Relaxed structures from a DFT study of the hcp Ru(0001) / 4 atomic planes of fcc Al(111) / hcp Ru(0001) junction

They can include metastable forms and reference structures, such as a clean host or a free molecule. Learned potentials proposed many of the starting structures, and made any amorphous part.

The stack (Al16Ru40), relaxed in r2SCAN under constraints:
56
Lattice="5.4887 0 0 -2.7444 4.7534 0 0 0 42" pbc="T T F"
Ru 0 1.584 6.5
Ru 2.744 1.584 6.5
Ru -1.372 3.961 6.5
Ru 1.372 3.961 6.5
Ru 0 0 8.614
Ru 2.744 0 8.614
Ru -1.372 2.377 8.614
Ru 1.372 2.377 8.614
Ru 0.002 1.588 10.727
Ru 2.746 1.588 10.727
Ru -1.37 3.965 10.727
Ru 1.374 3.965 10.727
Ru 0.002 0.003 12.833
Ru 2.746 0.003 12.833
Ru -1.37 2.38 12.833
Ru 1.374 2.38 12.833
Ru 0.001 1.589 14.931
Ru 2.746 1.589 14.931
Ru -1.371 3.966 14.931
Ru 1.374 3.966 14.931
Al -0.001 0.003 16.981
Al 2.743 0.003 16.981
Al -1.373 2.38 16.981
Al 1.371 2.38 16.981
Al 1.368 0.794 19.365
Al 4.112 0.794 19.365
Al -0.004 3.171 19.365
Al 2.74 3.171 19.365
Al -0.003 1.577 21.725
Al 2.741 1.577 21.725
Al -1.376 3.954 21.725
Al 1.369 3.954 21.725
Al 1.366 2.368 24.109
Al 4.11 2.368 24.109
Al -0.006 4.745 24.109
Al 2.738 4.745 24.109
Ru 1.363 0.783 26.159
Ru 4.108 0.783 26.159
Ru -0.009 3.159 26.159
Ru 2.735 3.159 26.159
Ru 1.363 2.369 28.258
Ru 4.107 2.369 28.258
Ru -0.009 4.745 28.258
Ru 2.735 4.745 28.258
Ru 1.363 0.784 30.365
Ru 4.107 0.784 30.365
Ru -0.009 3.16 30.365
Ru 2.735 3.16 30.365
Ru 1.365 2.371 32.478
Ru 4.109 2.371 32.478
Ru -0.008 4.748 32.478
Ru 2.737 4.748 32.478
Ru 1.365 0.787 34.593
Ru 4.109 0.787 34.593
Ru -0.008 3.164 34.593
Ru 2.737 3.164 34.593

The stack (Al16Ru40), relaxed in r2SCAN under constraints:
56
Lattice="5.4887 0 0 -2.7444 4.7534 0 0 0 42" pbc="T T F"
Ru 0 1.584 6.5
Ru 2.744 1.584 6.5
Ru -1.372 3.961 6.5
Ru 1.372 3.961 6.5
Ru 0 0 8.614
Ru 2.744 0 8.614
Ru -1.372 2.377 8.614
Ru 1.372 2.377 8.614
Ru 0.002 1.588 10.727
Ru 2.747 1.588 10.727
Ru -1.37 3.965 10.727
Ru 1.374 3.965 10.727
Ru 0.003 0.003 12.833
Ru 2.747 0.003 12.833
Ru -1.369 2.38 12.833
Ru 1.375 2.38 12.833
Ru 0.003 1.59 14.931
Ru 2.748 1.59 14.931
Ru -1.369 3.966 14.931
Ru 1.376 3.966 14.931
Al 0.001 0.004 16.982
Al 2.745 0.004 16.982
Al -1.372 2.381 16.982
Al 1.373 2.381 16.982
Al 1.369 0.795 19.365
Al 4.113 0.795 19.365
Al -0.003 3.172 19.365
Al 2.741 3.172 19.365
Al -0.005 1.577 21.725
Al 2.74 1.577 21.725
Al -1.377 3.954 21.725
Al 1.367 3.954 21.725
Al 1.363 2.366 24.105
Al 4.107 2.366 24.105
Al -0.009 4.743 24.105
Al 2.735 4.743 24.105
Ru 1.359 0.781 26.171
Ru 4.104 0.781 26.171
Ru -0.013 3.158 26.171
Ru 2.732 3.158 26.171
Ru -0.012 1.572 28.28
Ru 2.732 1.572 28.28
Ru -1.384 3.949 28.28
Ru 1.36 3.949 28.28
Ru 1.36 0.781 30.381
Ru 4.104 0.781 30.381
Ru -0.012 3.158 30.381
Ru 2.732 3.158 30.381
Ru -0.014 1.57 32.497
Ru 2.731 1.57 32.497
Ru -1.386 3.947 32.497
Ru 1.359 3.947 32.497
Ru 1.359 0.778 34.611
Ru 4.103 0.778 34.611
Ru -0.014 3.155 34.611
Ru 2.731 3.155 34.611

The stack (Al16Ru40), relaxed in r2SCAN under constraints:
56
Lattice="5.4887 0 0 -2.7444 4.7534 0 0 0 42" pbc="T T F"
Ru 0 1.584 6.5
Ru 2.744 1.584 6.5
Ru -1.372 3.961 6.5
Ru 1.372 3.961 6.5
Ru 0 0 8.614
Ru 2.744 0 8.614
Ru -1.372 2.377 8.614
Ru 1.372 2.377 8.614
Ru 0.002 1.588 10.729
Ru 2.746 1.588 10.729
Ru -1.371 3.964 10.729
Ru 1.374 3.964 10.729
Ru 0.002 0.002 12.829
Ru 2.746 0.002 12.829
Ru -1.37 2.379 12.829
Ru 1.374 2.379 12.829
Ru 0.001 1.588 14.937
Ru 2.745 1.588 14.937
Ru -1.371 3.964 14.937
Ru 1.373 3.964 14.937
Al 1.376 0.796 17.003
Al 4.121 0.796 17.003
Al 0.004 3.173 17.003
Al 2.749 3.173 17.003
Al 0.009 0.007 19.384
Al 2.753 0.007 19.384
Al -1.363 2.384 19.384
Al 1.381 2.384 19.384
Al 0.01 1.602 21.744
Al 2.755 1.602 21.744
Al -1.362 3.979 21.744
Al 1.383 3.979 21.744
Al 1.386 0.811 24.127
Al 4.131 0.811 24.127
Al 0.014 3.188 24.127
Al 2.759 3.188 24.127
Ru 0.017 0.02 26.177
Ru 2.761 0.02 26.177
Ru -1.355 2.396 26.177
Ru 1.389 2.396 26.177
Ru 1.389 0.81 28.276
Ru 4.134 0.81 28.276
Ru 0.017 3.187 28.276
Ru 2.761 3.187 28.276
Ru 0.017 0.019 30.383
Ru 2.761 0.019 30.383
Ru -1.355 2.395 30.383
Ru 1.389 2.395 30.383
Ru 1.387 0.808 32.497
Ru 4.131 0.808 32.497
Ru 0.015 3.184 32.497
Ru 2.759 3.184 32.497
Ru 0.015 0.015 34.611
Ru 2.759 0.015 34.611
Ru -1.357 2.392 34.611
Ru 1.387 2.392 34.611

The stack (Al16Ru40), relaxed in r2SCAN under constraints:
56
Lattice="5.4887 0 0 -2.7444 4.7534 0 0 0 42" pbc="T T F"
Ru 0 1.584 6.5
Ru 2.744 1.584 6.5
Ru -1.372 3.961 6.5
Ru 1.372 3.961 6.5
Ru 0 0 8.614
Ru 2.744 0 8.614
Ru -1.372 2.377 8.614
Ru 1.372 2.377 8.614
Ru 0.001 1.588 10.728
Ru 2.746 1.588 10.728
Ru -1.371 3.964 10.728
Ru 1.374 3.964 10.728
Ru 0.001 0.003 12.832
Ru 2.745 0.003 12.832
Ru -1.372 2.38 12.832
Ru 1.373 2.38 12.832
Ru 0 1.589 14.93
Ru 2.744 1.589 14.93
Ru -1.372 3.966 14.93
Ru 1.372 3.966 14.93
Al -0.001 0.003 16.986
Al 2.743 0.003 16.986
Al -1.373 2.38 16.986
Al 1.371 2.38 16.986
Al 1.37 0.793 19.36
Al 4.115 0.793 19.36
Al -0.002 3.17 19.36
Al 2.743 3.17 19.36
Al 0.006 1.577 21.725
Al 2.75 1.577 21.725
Al -1.367 3.954 21.725
Al 1.378 3.954 21.725
Al -1.364 2.37 24.112
Al 1.38 2.37 24.112
Al -2.736 4.747 24.112
Al 0.008 4.747 24.112
Ru 0.009 1.581 26.161
Ru 2.753 1.581 26.161
Ru -1.363 3.958 26.161
Ru 1.381 3.958 26.161
Ru -1.363 2.37 28.263
Ru 1.382 2.37 28.263
Ru -2.735 4.747 28.263
Ru 0.009 4.747 28.263
Ru 0.01 1.579 30.37
Ru 2.754 1.579 30.37
Ru -1.363 3.956 30.37
Ru 1.382 3.956 30.37
Ru -1.364 2.368 32.484
Ru 1.38 2.368 32.484
Ru -2.736 4.745 32.484
Ru 0.008 4.745 32.484
Ru 0.008 1.576 34.598
Ru 2.753 1.576 34.598
Ru -1.364 3.953 34.598
Ru 1.38 3.953 34.598

The stack (Al16Ru40), relaxed in r2SCAN under constraints:
56
Lattice="5.4887 0 0 -2.7444 4.7534 0 0 0 42" pbc="T T F"
Ru 0 1.584 6.5
Ru 2.744 1.584 6.5
Ru -1.372 3.961 6.5
Ru 1.372 3.961 6.5
Ru 0 0 8.614
Ru 2.744 0 8.614
Ru -1.372 2.377 8.614
Ru 1.372 2.377 8.614
Ru 0.001 1.587 10.727
Ru 2.745 1.587 10.727
Ru -1.371 3.964 10.727
Ru 1.373 3.964 10.727
Ru 0.001 0.002 12.834
Ru 2.745 0.002 12.834
Ru -1.371 2.379 12.834
Ru 1.373 2.379 12.834
Ru 0 1.589 14.935
Ru 2.745 1.589 14.935
Ru -1.372 3.965 14.935
Ru 1.372 3.965 14.935
Al 0 0.002 16.983
Al 2.744 0.002 16.984
Al -1.373 2.379 16.984
Al 1.372 2.379 16.983
Al -0.003 1.589 19.37
Al 2.742 1.589 19.37
Al -1.375 3.965 19.37
Al 1.37 3.965 19.37
Al 1.362 0.805 21.735
Al 4.107 0.805 21.735
Al -0.01 3.182 21.735
Al 2.735 3.182 21.735
Al -0.009 0.017 24.109
Al 2.735 0.017 24.109
Al -1.381 2.393 24.109
Al 1.363 2.393 24.109
Ru -0.008 1.603 26.165
Ru 2.736 1.603 26.165
Ru -1.38 3.979 26.165
Ru 1.364 3.979 26.165
Ru -0.007 0.017 28.264
Ru 2.737 0.017 28.264
Ru -1.379 2.394 28.264
Ru 1.365 2.394 28.264
Ru -0.007 1.602 30.369
Ru 2.737 1.602 30.369
Ru -1.379 3.979 30.369
Ru 1.365 3.979 30.369
Ru -0.009 0.015 32.484
Ru 2.736 0.015 32.484
Ru -1.381 2.391 32.484
Ru 1.364 2.391 32.484
Ru -0.009 1.599 34.598
Ru 2.736 1.599 34.598
Ru -1.381 3.976 34.598
Ru 1.364 3.976 34.598

The stack (Al16Ru40), relaxed in r2SCAN under constraints:
56
Lattice="5.4887 0 0 -2.7444 4.7534 0 0 0 42" pbc="T T F"
Ru 0 1.584 6.5
Ru 2.744 1.584 6.5
Ru -1.372 3.961 6.5
Ru 1.372 3.961 6.5
Ru 0 0 8.614
Ru 2.744 0 8.614
Ru -1.372 2.377 8.614
Ru 1.372 2.377 8.614
Ru 0.002 1.588 10.729
Ru 2.746 1.588 10.729
Ru -1.37 3.964 10.729
Ru 1.374 3.964 10.729
Ru 0.003 0.002 12.83
Ru 2.747 0.002 12.83
Ru -1.37 2.378 12.83
Ru 1.375 2.378 12.83
Ru 0.002 1.587 14.937
Ru 2.746 1.587 14.937
Ru -1.371 3.964 14.937
Ru 1.374 3.964 14.937
Al 1.376 0.796 17.003
Al 4.12 0.796 17.003
Al 0.004 3.172 17.003
Al 2.748 3.172 17.003
Al 0.006 0.006 19.381
Al 2.75 0.006 19.381
Al -1.367 2.383 19.381
Al 1.378 2.383 19.381
Al 0.005 1.602 21.742
Al 2.75 1.602 21.742
Al -1.367 3.979 21.742
Al 1.378 3.979 21.742
Al 1.38 0.812 24.12
Al 4.124 0.812 24.12
Al 0.007 3.189 24.12
Al 2.752 3.189 24.12
Ru 0.009 0.021 26.186
Ru 2.754 0.021 26.186
Ru -1.363 2.398 26.186
Ru 1.382 2.397 26.186
Ru 0.008 1.606 28.293
Ru 2.753 1.606 28.293
Ru -1.364 3.983 28.293
Ru 1.38 3.983 28.293
Ru 0.009 0.02 30.395
Ru 2.754 0.02 30.395
Ru -1.363 2.397 30.395
Ru 1.382 2.397 30.395
Ru 0.011 1.608 32.511
Ru 2.756 1.608 32.511
Ru -1.361 3.984 32.511
Ru 1.383 3.984 32.511
Ru 0.011 0.023 34.625
Ru 2.756 0.023 34.625
Ru -1.361 2.4 34.625
Ru 1.383 2.4 34.625

One of the parted halves (Al16Ru20), relaxed in r2SCAN with the first 8 atoms held:
36
Lattice="5.4887 0 0 -2.7444 4.7534 0 0 0 42" pbc="T T F"
Ru 0 1.584 6.5
Ru 2.744 1.584 6.5
Ru -1.372 3.961 6.5
Ru 1.372 3.961 6.5
Ru 0 0 8.614
Ru 2.744 0 8.614
Ru -1.372 2.377 8.614
Ru 1.372 2.377 8.614
Ru 0.002 1.587 10.729
Ru 2.747 1.586 10.728
Ru -1.369 3.963 10.728
Ru 1.374 3.964 10.727
Ru 0.002 0.001 12.833
Ru 2.746 0.001 12.835
Ru -1.371 2.378 12.833
Ru 1.374 2.378 12.834
Ru 0.003 1.586 14.932
Ru 2.747 1.585 14.934
Ru -1.368 3.963 14.934
Ru 1.375 3.962 14.933
Al 0.004 0.002 16.987
Al 2.749 0.001 16.989
Al -1.368 2.378 16.986
Al 1.376 2.378 16.987
Al 1.376 0.792 19.355
Al 4.121 0.792 19.355
Al 0.004 3.169 19.355
Al 2.749 3.169 19.357
Al 0.005 1.572 21.719
Al 2.75 1.572 21.718
Al -1.367 3.949 21.719
Al 1.377 3.95 21.719
Al 1.37 2.359 24.105
Al 4.114 2.358 24.108
Al -0.003 4.735 24.108
Al 2.742 4.735 24.107

One of the parted halves (Ru20), relaxed in r2SCAN with the first 8 atoms held:
20
Lattice="5.4887 0 0 -2.7444 4.7534 0 0 0 42" pbc="T T F"
Ru 1.365 2.371 32.478
Ru 4.109 2.371 32.478
Ru -0.008 4.748 32.478
Ru 2.737 4.748 32.478
Ru 1.365 0.787 34.593
Ru 4.109 0.787 34.593
Ru -0.008 3.164 34.593
Ru 2.737 3.164 34.593
Ru 1.363 0.782 26.203
Ru 4.114 0.783 26.203
Ru -0.007 3.162 26.202
Ru 2.739 3.166 26.203
Ru 1.365 2.372 28.231
Ru 4.11 2.372 28.231
Ru -0.006 4.748 28.231
Ru 2.738 4.748 28.231
Ru 1.365 0.781 30.363
Ru 4.11 0.781 30.363
Ru -0.007 3.158 30.363
Ru 2.737 3.158 30.363
